Relaxed point defects in CaNaGeTeSe2 (C2/m)

Each is one defect in a periodic cell, named by the atoms that it adds and removes. Nearby atoms may have rearranged, and its site needn't be the most stable one. Unless it was free, the lattice is the bulk crystal's, which may come from another functional.

One interstitial Ge atom (Ca8Ge9Na8Se16Te8, charge -3, atomic moments summing to 0.6 μB), loosely relaxed in r2SCAN+rVV10:
49
Lattice="5.7415 -6.083 -7.4903 5.7415 6.083 -7.4903 8.6362 -6.083 7.9786" pbc="T T T"
Ge 11.666 -0.153 -13.345
Ge 9.987 -1.084 -11.727
Te 12.119 0.253 -9.411
Se 11.752 -4.05 -9.216
Ge 9.365 -0.097 -9.173
Se 8.161 2.103 -9.244
Se 7.978 -2.155 -9.111
Ca 9.312 -3.98 -7.386
Ca 5.705 -2.051 -7.424
Ca 12.884 -1.944 -7.431
Ca 5.839 2.236 -7.425
Ca 16.482 -3.759 -7.123
Ge 9.517 0.035 -6.603
Ge 12.964 -5.987 -6.03
Se 7.405 4.069 -5.78
Se 10.528 -1.962 -5.664
Se 10.584 1.996 -5.655
Se 6.963 -4.046 -5.606
Se 13.892 -3.847 -5.493
Te 7.092 0.022 -5.513
Te 10.521 -6.061 -5.271
Te 16.747 -5.669 -4.805
Na 4.623 -3.71 -3.778
Na 4.604 0.48 -3.839
Na 8.309 2.43 -3.655
Na 8.386 -2.374 -3.642
Na 11.845 -8.455 -3.402
Na 11.837 -3.587 -3.413
Na 15.443 -2.434 -3.321
Te 2.292 -0.011 -1.906
Te 9.663 0.135 -1.774
Se 6.183 -1.914 -1.738
Te 13.187 -5.988 -1.566
Se 9.653 -7.951 -1.534
Se 9.757 -3.87 -1.37
Se 13.161 -1.934 -1.251
Se 13.181 -10.152 -1.244
Ge 7.213 0.108 -0.978
Ge 10.747 -5.961 -0.617
Ca 3.813 -2.108 -0.054
Ca 7.297 -3.944 0.25
Ca 10.815 -1.852 0.563
Ge 10.849 -5.791 1.868
Se 8.241 -1.979 2.124
Se 11.991 -7.986 2.275
Te 8.232 -6.136 2.375
Se 12.322 -3.286 2.577
Na 9.746 -3.67 4.187
Ge 8.488 -6.06 7.109

One interstitial Te atom (Ca8Ge8Na8Se16Te9, charge +4), relaxed in r2SCAN+rVV10:
49
Lattice="5.7415 -6.083 -7.4903 5.7415 6.083 -7.4903 8.6362 -6.083 7.9786" pbc="T T T"
Ge 11.467 -0.028 -13.651
Na 10.304 -2.312 -11.03
Te 11.779 -0.087 -9.371
Se 11.634 -4.218 -9.112
Se 8.124 -2.025 -9.113
Se 8.199 1.978 -9.049
Ge 9.35 -0.094 -8.531
Ca 9.283 -3.992 -7.229
Ca 12.934 -2.154 -7.206
Ca 16.457 -4.109 -6.973
Ge 9.487 -0.092 -6.129
Ge 12.895 -6.198 -5.945
Se 6.845 -4.124 -5.569
Se 6.941 4.007 -5.632
Se 10.455 2.024 -5.497
Se 10.58 -2.035 -5.414
Te 7.025 -0.102 -5.421
Se 13.962 -4.186 -5.322
Te 10.395 -6.256 -5.162
Te 17.663 -6.207 -4.829
Na 4.643 -3.955 -3.62
Ca 4.604 -0.082 -3.625
Na 8.342 -2.585 -3.51
Na 8.257 2.395 -3.429
Na 11.83 -8.588 -3.315
Na 11.838 -3.681 -3.31
Na 15.32 -2.581 -3.225
Te 2.248 -0.145 -1.685
Te 9.523 -0.11 -1.721
Te 13.161 -6.164 -1.629
Se 5.835 -2.033 -1.543
Se 9.614 -4.172 -1.383
Se 13.116 -10.258 -1.282
Se 9.634 -8.192 -1.346
Se 13.115 -2.131 -1.237
Ge 7.11 -0.064 -0.877
Ge 10.739 -6.171 -0.763
Ge 14.081 -0.106 -0.577
Ca 7.188 -4.12 0.279
Te 3.503 -2.121 0.277
Ca 14.303 -8.255 0.522
Ca 14.31 -4.112 0.542
Ca 10.713 -2.18 0.497
Ge 10.731 -6.169 1.676
Se 8.25 -2.116 2.134
Se 11.945 -8.117 2.425
Se 11.95 -4.219 2.447
Te 8.319 -6.17 2.536
Na 9.573 -3.583 4.255

One interstitial Te atom (Ca8Ge8Na8Se16Te9, charge -2), relaxed in r2SCAN+rVV10:
49
Lattice="5.7415 -6.083 -7.4903 5.7415 6.083 -7.4903 8.6362 -6.083 7.9786" pbc="T T T"
Ge 11.473 -0.069 -13.772
Na 10.38 -2.653 -11.133
Te 11.671 -0.108 -9.484
Se 8.136 -2.173 -9.259
Se 8.019 1.858 -9.334
Se 11.692 -4.232 -9.12
Ge 9.211 -0.117 -8.714
Ca 9.374 -4.251 -7.335
Ca 16.666 -4.101 -7.323
Ca 12.811 -2.281 -7.316
Ge 9.217 -0.045 -6.302
Se 6.762 -4.089 -5.671
Se 10.29 -2.04 -5.701
Se 6.75 3.922 -5.694
Se 14.542 -3.817 -5.599
Se 10.403 1.88 -5.624
Te 6.812 -0.087 -5.397
Te 9.522 -6.507 -4.996
Te 17.661 -6.16 -4.992
Te 11.826 -4.983 -5.017
Ge 14.301 -6.019 -4.371
Na 4.601 -3.663 -3.659
Na 11.72 -8.478 -3.645
Na 8.036 -2.413 -3.506
Na 8.195 2.231 -3.531
Na 15.467 -2.386 -3.37
Na 11.435 -2.391 -3.242
Te 2.401 -0.074 -2.088
Te 9.637 -0.133 -1.825
Te 13.061 -6.229 -1.562
Se 5.908 -2.069 -1.584
Se 13.294 -10.221 -1.492
Se 9.547 -8.218 -1.517
Se 9.555 -4.123 -1.512
Se 13.3 -2.111 -1.288
Ge 10.574 -6.175 -0.881
Ge 7.138 -0.096 -0.437
Ca 3.522 -2.245 -0.007
Ca 7.085 -4.07 0.13
Ca 14.375 -8.259 0.418
Ca 10.72 -2.147 0.358
Ca 14.297 -4.153 0.465
Ge 10.712 -6.195 1.539
Se 8.301 -2.145 1.92
Se 11.997 -8.112 2.119
Se 11.88 -4.197 2.146
Te 8.236 -6.151 2.341
Na 9.643 -3.697 3.983
Ge 8.617 -6.131 6.755

One interstitial Te atom (Ca8Ge8Na8Se16Te9, charge -4), relaxed in r2SCAN+rVV10:
49
Lattice="5.7415 -6.083 -7.4903 5.7415 6.083 -7.4903 8.6362 -6.083 7.9786" pbc="T T T"
Ge 11.544 -0.018 -13.43
Na 10.227 -2.998 -11.139
Te 10.755 -0.055 -10.854
Se 7.965 -2.025 -9.151
Se 7.976 1.989 -9.168
Se 11.662 -3.681 -8.95
Ge 9.248 -0.02 -8.616
Ca 9.329 -3.936 -7.361
Ca 5.693 -2.089 -7.424
Ca 5.704 2.082 -7.434
Ca 16.488 -4.081 -7.217
Ca 12.917 -2.015 -7.162
Ge 12.946 -6.083 -6.529
Ge 9.224 -0.002 -6.117
Se 6.981 -3.927 -5.698
Se 7.014 3.904 -5.715
Se 14.045 -4.098 -5.534
Se 10.456 -1.969 -5.451
Se 10.461 1.964 -5.466
Te 10.568 -6.097 -5.343
Te 17.321 -6.085 -5.198
Te 6.721 0.003 -5.166
Na 4.497 -3.206 -3.675
Na 11.94 -8.466 -3.566
Na 11.931 -3.718 -3.567
Na 8.203 -2.594 -3.437
Na 8.203 2.578 -3.438
Na 15.37 -2.528 -3.309
Te 7.347 -6.08 -1.996
Te 2.43 -0.005 -1.981
Te 9.795 0.004 -1.875
Te 13.328 -6.086 -1.645
Ge 6.987 -0.002 -1.639
Se 9.936 -8.178 -1.528
Se 9.929 -4.001 -1.521
Se 5.919 -2.409 -1.491
Se 13.261 -10.189 -1.292
Se 13.264 -1.987 -1.301
Ge 10.881 -6.09 -0.904
Ca 3.596 -2.166 0.103
Ca 7.18 -4.06 0.318
Ca 10.747 -1.997 0.262
Ge 10.772 -6.082 1.525
Se 8.307 -1.985 1.955
Se 11.811 -4.035 2.138
Se 11.814 -8.122 2.157
Te 8.381 -6.084 2.481
Na 9.618 -3.565 4.177
Ge 8.631 -6.088 6.999

One interstitial Te atom (Ca8Ge8Na8Se16Te9, charge +3, atomic moments summing to 0.6 μB), relaxed in r2SCAN+rVV10:
49
Lattice="5.7415 -6.083 -7.4903 5.7415 6.083 -7.4903 8.6362 -6.083 7.9786" pbc="T T T"
Ge 11.365 -0.057 -13.56
Na 10.226 -2.285 -11.036
Te 11.759 -0.09 -9.374
Se 11.651 -4.212 -9.114
Se 8.113 -2.069 -9.079
Se 8.22 1.953 -9.034
Ge 9.336 -0.116 -8.528
Ca 5.678 -2.161 -7.409
Ca 5.695 2.045 -7.429
Ca 9.262 -4.084 -7.229
Ca 12.918 -2.155 -7.228
Ca 16.464 -4.058 -6.991
Ge 9.485 -0.134 -6.127
Ge 12.894 -6.216 -6.023
Se 6.815 -4.153 -5.554
Se 13.942 -4.193 -5.359
Se 10.56 -2.099 -5.438
Te 7.024 -0.03 -5.435
Se 10.545 1.92 -5.449
Se 6.649 3.994 -5.436
Te 10.417 -6.306 -5.165
Te 17.527 -6.109 -4.815
Na 4.631 -3.924 -3.601
Ca 4.615 -0.069 -3.591
Na 8.355 -2.564 -3.547
Na 8.241 2.452 -3.465
Na 11.866 -8.579 -3.287
Na 11.85 -3.698 -3.316
Na 15.317 -2.576 -3.225
Se 6.083 -2.019 -1.815
Te 9.619 -0.021 -1.732
Te 13.181 -6.151 -1.597
Te 2.271 -0.276 -1.608
Se 9.634 -8.155 -1.365
Se 9.633 -4.143 -1.396
Se 13.172 -10.242 -1.251
Se 13.099 -2.099 -1.247
Ge 7.175 -0.074 -0.969
Ge 10.746 -6.141 -0.766
Ge 14.103 -0.107 -0.507
Ca 7.164 -4.06 0.19
Te 3.59 -2.267 0.387
Ca 10.716 -2.138 0.496
Ge 10.716 -6.141 1.669
Se 8.243 -2.13 2.111
Se 11.926 -8.088 2.427
Se 11.943 -4.215 2.439
Te 8.291 -6.151 2.491
Na 9.578 -3.633 4.258

One interstitial Te atom (Ca8Ge8Na8Se16Te9, charge +1, atomic moments summing to 0.6 μB), relaxed in r2SCAN+rVV10:
49
Lattice="5.7415 -6.083 -7.4903 5.7415 6.083 -7.4903 8.6362 -6.083 7.9786" pbc="T T T"
Ge 11.39 0.174 -13.875
Na 10.416 -2.469 -11.113
Te 11.642 0.041 -9.388
Se 8.132 -2.015 -9.245
Se 8.139 2.064 -9.203
Se 11.786 -4.117 -9.042
Ge 9.178 0.012 -8.599
Ca 9.31 -3.993 -7.387
Ca 12.891 -2.065 -7.224
Ca 16.542 -4.038 -7.094
Ge 9.326 -0.02 -6.19
Ge 13.086 -6.068 -6.026
Se 6.797 4.223 -5.818
Se 6.87 -4.025 -5.679
Se 10.477 1.973 -5.576
Se 10.462 -2.006 -5.544
Se 14.128 -4.021 -5.415
Te 6.858 -0.069 -5.39
Te 10.625 -6.038 -5.233
Te 17.663 -6.037 -4.919
Na 4.65 -3.568 -3.688
Te 8.264 -7.418 -3.561
Na 8.265 -2.442 -3.563
Na 8.258 1.832 -3.566
Na 11.853 -8.541 -3.501
Na 11.87 -3.558 -3.447
Na 15.451 -2.426 -3.318
Te 2.382 0.028 -2.04
Te 13.241 -6.026 -1.723
Te 9.671 -0.062 -1.742
Se 6.064 -2.011 -1.587
Se 9.653 -4.028 -1.451
Se 13.148 -10.122 -1.446
Se 9.733 -7.948 -1.309
Se 13.208 -1.992 -1.34
Ge 7.202 -0.025 -0.944
Ge 10.878 -5.91 -0.745
Ca 3.634 -2.06 0.092
Ca 7.214 -3.994 0.259
Ca 14.34 -8.162 0.412
Ca 10.819 -2.08 0.435
Ca 14.363 -4.036 0.459
Ge 10.875 -6.026 1.663
Se 8.388 -2.012 2.114
Se 11.954 -8.074 2.192
Se 12.011 -4.039 2.295
Te 8.4 -6.061 2.397
Na 9.705 -3.634 4.165
Ge 8.544 -6.026 6.675

One interstitial Te atom (Ca8Ge8Na8Se16Te9, charge -1, atomic moments summing to 0.6 μB), relaxed in r2SCAN+rVV10:
49
Lattice="5.7415 -6.083 -7.4903 5.7415 6.083 -7.4903 8.6362 -6.083 7.9786" pbc="T T T"
Ge 11.472 -0.056 -13.773
Na 10.35 -2.62 -11.162
Te 11.673 -0.078 -9.463
Se 8.136 -2.164 -9.267
Se 8.017 1.84 -9.33
Se 11.68 -4.191 -9.1
Ge 9.215 -0.121 -8.686
Ca 9.287 -4.212 -7.339
Ca 16.685 -4.067 -7.308
Ca 12.844 -2.226 -7.295
Ge 9.229 -0.065 -6.269
Se 6.74 -4.063 -5.671
Se 10.31 -2.067 -5.666
Se 6.724 3.928 -5.685
Se 14.558 -3.825 -5.574
Se 10.397 1.871 -5.597
Te 6.812 -0.091 -5.392
Te 11.94 -5.16 -5.289
Te 9.552 -6.51 -5.05
Te 17.662 -6.148 -4.985
Ge 14.439 -6.055 -4.355
Na 4.573 -3.657 -3.664
Na 11.744 -8.508 -3.625
Na 8.017 -2.427 -3.509
Na 8.17 2.238 -3.542
Na 11.472 -2.583 -3.252
Na 15.471 -2.362 -3.348
Te 2.402 -0.076 -2.086
Te 9.541 -0.109 -1.738
Te 13.041 -6.168 -1.629
Se 13.284 -10.218 -1.506
Se 9.541 -8.204 -1.533
Se 9.54 -4.11 -1.522
Se 5.904 -2.024 -1.489
Se 13.276 -2.082 -1.29
Ge 10.566 -6.162 -0.896
Ge 7.058 -0.035 -0.528
Ca 3.45 -2.279 0.019
Ca 7.1 -4.071 0.187
Ca 14.359 -8.227 0.385
Ca 10.742 -2.165 0.383
Ca 14.29 -4.145 0.457
Ge 10.715 -6.186 1.528
Se 8.357 -2.169 1.956
Se 11.997 -8.1 2.111
Se 11.901 -4.211 2.148
Te 8.249 -6.156 2.359
Na 9.673 -3.737 4
Ge 8.615 -6.115 6.753

One interstitial Te atom (Ca8Ge8Na8Se16Te9, charge -3, atomic moments summing to 0.6 μB), loosely relaxed in r2SCAN+rVV10:
49
Lattice="5.7415 -6.083 -7.4903 5.7415 6.083 -7.4903 8.6362 -6.083 7.9786" pbc="T T T"
Ge 11.524 -0.015 -13.434
Na 10.248 -2.977 -11.168
Te 10.685 -0.039 -10.859
Se 7.972 -2.041 -9.153
Se 7.982 2.019 -9.166
Se 11.712 -3.801 -9.008
Ge 9.199 -0.012 -8.629
Ca 9.321 -3.953 -7.374
Ca 5.695 -2.087 -7.423
Ca 5.703 2.077 -7.432
Ca 16.498 -4.064 -7.22
Ca 12.942 -2.04 -7.207
Ge 12.95 -6.089 -6.324
Ge 9.241 -0.002 -6.147
Se 6.99 -3.931 -5.711
Se 7.009 3.91 -5.719
Se 14.041 -4.077 -5.501
Se 10.48 -1.967 -5.513
Se 10.486 1.958 -5.522
Te 10.551 -6.094 -5.298
Te 17.263 -6.089 -5.213
Te 6.771 -0.003 -5.155
Na 4.536 -3.186 -3.697
Na 11.919 -8.495 -3.53
Na 11.922 -3.69 -3.537
Na 8.236 -2.594 -3.494
Na 8.235 2.576 -3.492
Na 15.375 -2.482 -3.304
Te 7.297 -6.088 -2.02
Te 2.426 -0.004 -1.987
Te 9.716 0.001 -1.916
Te 13.305 -6.089 -1.665
Se 9.89 -8.169 -1.508
Se 9.891 -4.011 -1.511
Se 5.972 -2.296 -1.535
Ge 7.074 -0.005 -1.357
Se 13.257 -10.196 -1.298
Se 13.255 -1.983 -1.304
Ge 10.866 -6.09 -0.896
Ca 3.586 -2.146 0.101
Ca 7.205 -4.051 0.275
Ca 10.751 -2.02 0.258
Ge 10.775 -6.084 1.526
Se 8.297 -2.018 1.988
Se 11.819 -4.046 2.137
Se 11.822 -8.117 2.154
Te 8.372 -6.088 2.443
Na 9.634 -3.6 4.179
Ge 8.624 -6.09 6.995

One interstitial Se atom (Ca8Ge8Na8Se17Te8, charge +2), relaxed in r2SCAN+rVV10:
49
Lattice="5.7415 -6.083 -7.4903 5.7415 6.083 -7.4903 8.6362 -6.083 7.9786" pbc="T T T"
Ge 11.502 0.088 -13.755
Na 10.363 -2.32 -11.164
Te 11.729 0.036 -9.468
Se 8.115 -1.918 -9.275
Se 8.167 2.085 -9.255
Se 11.619 -4.038 -9.016
Ge 9.272 0.067 -8.681
Ca 9.184 -3.85 -7.409
Ca 12.802 -2.034 -7.263
Ca 16.538 -3.909 -7.039
Ge 9.279 0.017 -6.258
Ge 13.017 -6.122 -5.92
Se 10.629 1.926 -5.74
Se 6.902 4.171 -5.68
Se 6.885 -3.987 -5.646
Se 10.469 -1.921 -5.476
Se 14.015 -4.013 -5.42
Te 6.874 0.059 -5.382
Te 10.483 -6.209 -5.007
Te 17.703 -5.98 -4.927
Na 4.661 -3.577 -3.699
Se 10.384 -8.373 -3.563
Na 8.217 -2.321 -3.551
Na 7.887 2.363 -3.592
Na 11.836 0.378 -3.487
Na 11.952 -3.59 -3.402
Na 15.457 -2.342 -3.329
Te 2.385 0.107 -2.024
Te 13.325 -5.992 -1.747
Se 5.987 -1.961 -1.607
Te 9.424 0.178 -1.632
Se 9.76 -3.918 -1.512
Se 13.138 -10.094 -1.415
Se 13.176 -1.842 -1.4
Se 9.672 -7.766 -1.275
Ge 6.961 0.047 -0.862
Ge 11.001 -5.8 -0.789
Ca 7.301 -3.963 0.09
Ca 3.55 -2.059 0.065
Ca 14.337 -8.094 0.43
Ca 14.365 -3.883 0.433
Ca 10.805 -1.938 0.403
Ge 11.012 -5.939 1.62
Se 8.36 -2.032 2.055
Se 12.002 -7.991 2.238
Te 8.506 -6.067 2.189
Se 11.999 -3.91 2.276
Na 9.622 -3.526 4.164
Ge 8.58 -5.952 6.788

One interstitial Se atom (Ca8Ge8Na8Se17Te8, charge +4), loosely relaxed in r2SCAN+rVV10:
49
Lattice="5.7415 -6.083 -7.4903 5.7415 6.083 -7.4903 8.6362 -6.083 7.9786" pbc="T T T"
Se 10.415 -1.895 -11.202
Te 11.731 -0.066 -9.688
Se 8.353 -1.874 -9.401
Se 11.76 -4.014 -9.182
Se 8.231 2.175 -9.191
Ge 9.32 0.184 -8.576
Ca 9.352 -3.915 -7.365
Ca 16.444 -3.758 -7.251
Ca 12.973 -2.037 -7.276
Ge 5.762 -5.885 -6.294
Ge 9.564 0.075 -6.164
Ge 12.972 -5.94 -6.022
Se 6.863 -3.908 -5.676
Se 10.577 -1.952 -5.568
Te 7.075 0.038 -5.528
Se 10.576 2.112 -5.54
Se 6.706 4.205 -5.457
Se 14.17 -3.984 -5.421
Te 10.53 -5.947 -5.196
Te 17.718 -6.142 -4.692
Na 4.667 -3.459 -3.689
Na 4.682 0.284 -3.69
Na 8.342 -2.333 -3.586
Na 8.371 2.453 -3.575
Na 11.873 -3.527 -3.453
Na 11.869 -8.351 -3.446
Na 15.404 -2.34 -3.31
Te 2.275 0.048 -1.847
Te 9.666 0.097 -1.801
Te 13.202 -5.945 -1.705
Se 6.044 -1.876 -1.645
Se 9.592 -7.891 -1.542
Se 9.573 -3.976 -1.48
Se 13.157 -10.065 -1.361
Se 13.163 -1.964 -1.324
Ge 7.238 0.098 -0.977
Ge 10.764 -5.933 -0.881
Ca 3.711 -1.97 0.15
Ca 7.291 -3.771 0.342
Ca 14.308 -8.055 0.419
Ca 10.755 -2.024 0.373
Ca 14.38 -3.931 0.47
Ge 10.755 -5.985 1.568
Se 8.394 -1.819 2.129
Se 11.962 -7.951 2.225
Se 11.971 -4.004 2.281
Te 8.325 -6.001 2.387
Na 9.62 -3.642 4.157
Ge 8.422 -6.017 6.761

One interstitial Se atom (Ca8Ge8Na8Se17Te8, charge -2), loosely relaxed in r2SCAN+rVV10:
49
Lattice="5.7415 -6.083 -7.4903 5.7415 6.083 -7.4903 8.6362 -6.083 7.9786" pbc="T T T"
Ge 11.585 -0.032 -13.856
Na 10.509 -2.544 -11.207
Te 11.807 0.01 -9.502
Se 8.074 1.827 -9.437
Se 8.215 -2.075 -9.346
Se 11.835 -4.135 -9.09
Ge 9.341 -0.068 -8.731
Ca 9.353 -4.04 -7.483
Ca 13.015 -2.123 -7.332
Ca 16.627 -4.077 -7.115
Ge 9.384 -0.03 -6.303
Se 10.219 -6.35 -6.186
Se 6.852 -4.033 -5.818
Se 6.914 3.999 -5.757
Se 10.541 -1.985 -5.669
Se 10.398 2.006 -5.632
Ge 12.915 -6.031 -5.491
Se 14.327 -3.922 -5.498
Te 6.952 -0.089 -5.456
Te 17.815 -6.116 -4.961
Te 9.681 -5.342 -3.85
Na 11.739 -8.247 -3.657
Na 4.772 -3.632 -3.73
Na 12.106 -3.469 -3.602
Na 8.358 -2.447 -3.548
Na 8.266 2.274 -3.55
Na 15.523 -2.385 -3.44
Te 2.387 -0.008 -2.209
Te 13.23 -6.063 -1.7
Te 9.6 -0.049 -1.71
Se 6.098 -2.012 -1.607
Se 13.217 -10.192 -1.478
Se 9.726 -8.243 -1.463
Se 13.25 -2.046 -1.382
Se 9.61 -4.069 -1.193
Ge 10.764 -6.154 -0.928
Ge 7.174 -0.028 -0.596
Ca 3.489 -2.275 -0.207
Ca 14.394 -8.186 0.319
Ca 7.142 -3.974 0.3
Ca 14.374 -4.061 0.434
Ca 10.847 -2.047 0.435
Ge 10.864 -6.152 1.51
Se 8.48 -2.115 2.028
Se 12.08 -8.096 2.164
Se 12.011 -4.154 2.163
Te 8.395 -6.123 2.329
Na 9.687 -3.701 4.03
Ge 8.614 -6.091 6.674

One interstitial Se atom (Ca8Ge8Na8Se17Te8, charge -4), loosely relaxed in r2SCAN+rVV10:
49
Lattice="5.7415 -6.083 -7.4903 5.7415 6.083 -7.4903 8.6362 -6.083 7.9786" pbc="T T T"
Ge 11.322 0.092 -13.954
Na 10.235 -2.284 -11.228
Na 13.479 -2.221 -10.724
Te 11.631 -0.009 -9.297
Se 11.753 -4.036 -9.169
Se 8.177 -2.01 -9.167
Se 8.171 1.911 -9.222
Ge 9.191 -0.044 -8.063
Ca 9.32 -4.073 -7.425
Ca 5.808 1.993 -7.434
Ca 16.477 -4.07 -7.314
Ca 12.842 -2.03 -7.107
Ge 12.997 -6.089 -6.194
Se 6.803 4.274 -5.853
Se 6.849 -4.103 -5.784
Se 10.563 -2.461 -5.588
Se 14.134 -4.117 -5.508
Te 10.567 -6.266 -5.386
Te 6.336 -0.225 -5.374
Ge 9.169 -0.033 -5.37
Se 11.552 1.295 -5.226
Se 9.034 2.467 -5.235
Te 17.535 -6.069 -5.118
Na 4.654 -3.749 -3.758
Na 8.274 -2.519 -3.73
Na 11.538 -8.584 -3.566
Na 11.862 -3.852 -3.539
Na 15.526 -2.538 -3.408
Te 2.353 0.026 -2.168
Te 9.566 -0.005 -1.996
Te 13.172 -6.098 -1.691
Se 6.025 -2.04 -1.671
Se 13.154 -10.127 -1.603
Se 9.713 -4.144 -1.531
Se 13.273 -2.07 -1.503
Se 9.639 -7.991 -1.305
Ge 7.145 0.026 -1.139
Ge 10.833 -6.05 -0.462
Ca 3.516 -2.082 -0.052
Ca 7.351 -3.987 0.093
Ca 10.825 -2.058 0.146
Ca 14.318 -8.218 0.374
Se 8.463 -1.946 1.909
Se 11.972 -8.47 2.044
Ge 11.048 -6.108 2.097
Se 12.013 -3.754 2.076
Te 8.288 -5.982 2.38
Na 9.718 -3.54 4.038
Ge 8.502 -6.047 6.576

One interstitial Se atom (Ca8Ge8Na8Se17Te8, charge +1, atomic moments summing to 0.6 μB), relaxed in r2SCAN+rVV10:
49
Lattice="5.7415 -6.083 -7.4903 5.7415 6.083 -7.4903 8.6362 -6.083 7.9786" pbc="T T T"
Ge 11.508 0.076 -13.758
Na 10.415 -2.32 -11.158
Te 11.739 0.051 -9.451
Se 8.163 -1.962 -9.251
Se 8.164 2.079 -9.258
Se 11.662 -4.02 -9.055
Ge 9.273 0.055 -8.679
Ca 9.258 -3.922 -7.348
Ca 12.789 -2.031 -7.234
Ca 16.538 -3.93 -7.055
Ge 9.307 0.045 -6.265
Ge 12.941 -6.072 -5.966
Se 10.588 1.979 -5.75
Se 6.9 4.158 -5.689
Se 6.876 -3.991 -5.648
Se 10.459 -1.896 -5.471
Se 14.036 -4.011 -5.435
Te 6.881 0.041 -5.417
Te 10.465 -6.048 -5.18
Te 17.706 -5.99 -4.936
Na 4.662 -3.578 -3.695
Na 8.223 -2.33 -3.554
Na 7.918 2.294 -3.638
Na 11.891 -3.655 -3.458
Na 11.834 0.564 -3.484
Se 10.33 -8.556 -3.315
Na 15.441 -2.361 -3.34
Te 2.388 0.102 -2.05
Te 13.301 -6.01 -1.749
Te 9.47 0.107 -1.651
Se 5.988 -1.941 -1.636
Se 9.742 -3.937 -1.491
Se 13.175 -10.102 -1.389
Se 13.163 -1.85 -1.413
Se 9.63 -7.792 -1.17
Ge 7.007 0.06 -0.896
Ge 10.978 -5.823 -0.778
Ca 7.269 -3.924 0.116
Ca 3.569 -2.02 0.071
Ca 14.369 -8.107 0.425
Ca 14.362 -3.89 0.421
Ca 10.787 -1.955 0.41
Ge 11.003 -5.935 1.63
Se 8.334 -1.972 2.04
Se 12.005 -7.994 2.23
Te 8.494 -6.038 2.219
Se 12.002 -3.909 2.29
Na 9.611 -3.467 4.155
Ge 8.597 -5.977 6.785

One interstitial Se atom (Ca8Ge8Na8Se17Te8, charge +3, atomic moments summing to 0.6 μB), loosely relaxed in r2SCAN+rVV10:
49
Lattice="5.7415 -6.083 -7.4903 5.7415 6.083 -7.4903 8.6362 -6.083 7.9786" pbc="T T T"
Se 10.326 -1.938 -11.199
Te 11.874 0.192 -9.483
Se 8.468 -1.839 -9.431
Se 11.771 -3.98 -9.168
Se 8.223 2.171 -9.186
Ge 9.436 0.243 -8.584
Ca 9.378 -3.923 -7.369
Ca 16.42 -3.78 -7.271
Ca 12.947 -1.976 -7.277
Ge 5.817 -5.927 -6.283
Ge 9.537 0.082 -6.172
Ge 12.975 -5.943 -6.019
Se 6.883 -3.906 -5.703
Se 10.546 -1.948 -5.553
Te 7.048 0.045 -5.532
Se 10.559 2.106 -5.511
Se 6.765 4.181 -5.516
Se 14.152 -3.967 -5.429
Te 10.533 -5.945 -5.189
Te 17.785 -6.157 -4.678
Na 4.703 -3.499 -3.668
Na 4.679 0.292 -3.68
Na 8.306 -2.353 -3.569
Na 8.326 2.455 -3.581
Na 11.862 -8.371 -3.465
Na 11.873 -3.522 -3.459
Na 15.408 -2.335 -3.305
Te 2.285 0.062 -1.857
Te 9.645 0.069 -1.791
Te 13.2 -5.963 -1.714
Se 9.565 -7.924 -1.585
Se 5.997 -1.827 -1.631
Se 9.618 -3.967 -1.483
Se 13.163 -10.053 -1.366
Se 13.151 -1.936 -1.326
Ge 7.211 0.12 -0.962
Ge 10.743 -5.975 -0.913
Ca 3.64 -1.975 0.198
Ca 7.245 -3.815 0.283
Ca 14.276 -8.056 0.439
Ca 10.757 -2.045 0.397
Ca 14.371 -3.917 0.463
Ge 10.737 -6.038 1.518
Se 8.372 -1.849 2.11
Se 11.937 -8.008 2.209
Se 11.939 -4.107 2.236
Te 8.331 -6 2.392
Na 9.653 -3.633 4.146
Ge 8.436 -6.001 6.775

One interstitial Se atom (Ca8Ge8Na8Se17Te8, charge -1, atomic moments summing to 0.6 μB), loosely relaxed in r2SCAN+rVV10:
49
Lattice="5.7415 -6.083 -7.4903 5.7415 6.083 -7.4903 8.6362 -6.083 7.9786" pbc="T T T"
Ge 11.564 -0.016 -13.851
Na 10.497 -2.522 -11.231
Te 11.784 0.001 -9.501
Se 8.094 1.861 -9.403
Se 8.225 -2.085 -9.317
Se 11.836 -4.141 -9.128
Ge 9.323 -0.061 -8.713
Ca 9.364 -4.049 -7.443
Ca 12.983 -2.102 -7.344
Ca 16.596 -4.08 -7.094
Ge 9.363 -0.02 -6.288
Se 10.439 -6.345 -6.103
Ge 13.006 -6.09 -5.874
Se 6.858 -4.038 -5.811
Se 6.95 4.049 -5.758
Se 10.543 -1.972 -5.67
Se 10.396 2.01 -5.616
Se 14.203 -3.965 -5.468
Te 6.939 -0.08 -5.428
Te 17.789 -6.124 -4.954
Te 9.724 -5.332 -3.793
Na 4.755 -3.649 -3.745
Na 11.75 -8.258 -3.609
Na 8.367 -2.475 -3.596
Na 8.27 2.349 -3.579
Na 12.062 -3.43 -3.549
Na 15.51 -2.405 -3.396
Te 2.392 -0.004 -2.16
Te 9.663 -0.051 -1.797
Te 13.219 -6.048 -1.711
Se 6.119 -2.042 -1.648
Se 13.189 -10.187 -1.464
Se 9.709 -8.241 -1.429
Se 13.242 -2.035 -1.358
Se 9.577 -4.09 -1.168
Ge 10.769 -6.161 -0.897
Ge 7.231 -0.042 -0.866
Ca 3.522 -2.241 -0.168
Ca 14.384 -8.178 0.332
Ca 7.11 -4.028 0.302
Ca 10.837 -2.061 0.433
Ca 14.383 -4.049 0.453
Ge 10.868 -6.157 1.535
Se 8.414 -2.128 2.06
Se 12.049 -8.119 2.182
Se 11.992 -4.144 2.178
Te 8.401 -6.14 2.352
Na 9.696 -3.704 4.085
Ge 8.598 -6.077 6.687
